Relaxed surfaces of CsInZnAs2 (Pnma)

Miller indices refer to the conventional cell with roughly a = 10.6 Å, b = 4.3 Å, c = 11.1 Å. A slab's termination, or an adsorbate's site, needn't be the most stable one. Unless it was free, the lattice is the bulk crystal's, which may come from another functional.

A (100) slab (8 As, 4 Cs, 4 In and 4 Zn atoms), relaxed in r2SCAN+rVV10:
20
Lattice="4.397 0 0 0 11.2629 0 0 0 26.9412" pbc="T T F"
Cs 1.099 7.353 8.266
As 1.099 10.776 9.05
Zn 3.298 5.001 10.198
In 3.298 9.913 10.323
As 1.099 4.046 10.486
In 1.099 1.4 10.975
As 3.298 7.279 11.158
Zn 1.099 6.26 12.036
As 3.298 0.548 12.33
Cs 1.099 9.369 13.407
Cs 3.298 3.737 13.534
As 1.099 6.179 14.611
Zn 3.298 0.629 14.906
As 1.099 1.648 15.783
In 3.298 7.032 15.966
As 3.298 9.678 16.455
In 1.099 4.281 16.618
Zn 1.099 10.632 16.743
As 3.298 5.145 17.891
Cs 3.298 1.721 18.675

A (010) slab (24 As, 12 Cs, 12 In and 12 Zn atoms), relaxed in r2SCAN+rVV10:
60
Lattice="10.725 0 0 0 11.2629 0 0 0 27.3724" pbc="T T F"
Cs 7.868 7.292 7.696
Cs 2.505 9.602 7.696
As 1.489 6.107 8.057
As 6.852 10.787 8.057
As 0.33 1.42 8.185
As 5.693 4.212 8.185
In 5.328 1.659 8.474
In 10.69 3.972 8.474
Zn 3.868 5.814 8.572
Zn 9.23 11.08 8.572
As 3.787 0.454 10.323
As 9.149 5.177 10.323
In 0.398 7.078 10.296
As 5.039 7.202 10.324
As 10.402 9.692 10.324
In 5.761 9.817 10.296
Zn 1.066 0.601 10.416
Zn 6.429 5.031 10.416
Cs 8.11 2.036 10.62
Cs 2.747 3.596 10.62
Zn 4.225 6.258 12.547
Cs 7.974 7.503 12.537
Cs 2.611 9.391 12.537
Zn 9.588 10.636 12.547
In 5.011 1.437 12.589
As 0.313 1.552 12.633
As 5.676 4.08 12.633
In 10.374 4.194 12.589
As 1.579 6.151 12.576
As 6.942 10.743 12.576
As 5.049 7.183 14.739
As 10.412 9.711 14.739
As 3.783 0.519 14.797
Zn 1.137 0.627 14.826
Cs 8.114 1.872 14.835
Cs 2.751 3.76 14.835
Zn 6.5 5.005 14.826
As 9.146 5.112 14.797
In 0.351 7.069 14.783
In 5.714 9.825 14.783
Cs 7.978 7.667 16.753
Cs 2.615 9.227 16.753
As 0.323 1.571 17.049
As 5.686 4.061 17.049
As 1.576 6.085 17.049
Zn 4.296 6.232 16.956
Zn 9.659 10.662 16.956
As 6.939 10.809 17.049
In 4.964 1.446 17.076
In 10.327 4.185 17.076
Zn 1.495 0.183 18.801
Zn 6.857 5.449 18.801
In 0.035 7.291 18.899
In 5.397 9.604 18.899
As 5.032 7.051 19.188
As 10.395 9.843 19.188
As 3.873 0.475 19.316
As 9.236 5.156 19.316
Cs 8.22 1.661 19.677
Cs 2.857 3.971 19.677

A (011) slab (24 As, 12 Cs, 12 In and 12 Zn atoms), relaxed in r2SCAN+rVV10:
60
Lattice="10.725 0 0 0 12.0908 0 0 0 29.3491" pbc="T T F"
Cs 8.277 4.551 7.873
Cs 7.811 10.596 7.873
As 6.922 1.544 9.263
As 9.166 7.589 9.263
Zn 9.289 1.68 9.896
Zn 6.799 7.726 9.896
As 0.268 3.422 10.064
As 5.095 9.467 10.064
In 5.347 3.321 10.393
In 0.015 9.366 10.393
In 10.302 5.833 11.009
In 5.785 11.879 11.009
As 5.688 5.836 11.051
As 10.4 11.881 11.051
As 3.796 1.624 11.671
As 1.567 7.67 11.671
Zn 1.12 1.839 11.773
Zn 4.242 7.885 11.773
Cs 8.117 2.999 12.587
Cs 7.971 9.045 12.587
Cs 2.744 4.705 12.844
Cs 2.619 10.75 12.844
Zn 6.512 5.916 13.484
As 9.152 6.005 13.504
Zn 9.576 11.962 13.484
As 6.935 12.05 13.504
In 4.99 1.757 14.136
In 0.372 7.803 14.136
As 0.334 1.846 14.215
As 5.029 7.892 14.215
As 5.696 4.199 15.134
As 10.391 10.245 15.134
In 10.353 4.288 15.213
In 5.735 10.334 15.213
As 3.79 0.041 15.845
As 1.573 6.086 15.845
Zn 1.149 0.129 15.865
Zn 4.213 6.175 15.865
Cs 8.106 1.34 16.505
Cs 7.981 7.386 16.505
Cs 2.754 3.046 16.762
Cs 2.608 9.092 16.762
Zn 6.483 4.206 17.576
Zn 9.605 10.252 17.576
As 9.158 4.421 17.678
As 6.929 10.467 17.678
As 0.325 0.209 18.298
In 4.94 0.212 18.34
In 0.423 6.258 18.34
As 5.037 6.255 18.298
In 10.71 2.725 18.956
In 5.378 8.77 18.956
As 5.63 2.623 19.285
As 10.457 8.669 19.285
Zn 3.926 4.365 19.454
Zn 1.436 10.41 19.454
As 1.559 4.501 20.086
As 3.803 10.547 20.086
Cs 2.914 1.494 21.476
Cs 2.448 7.54 21.476
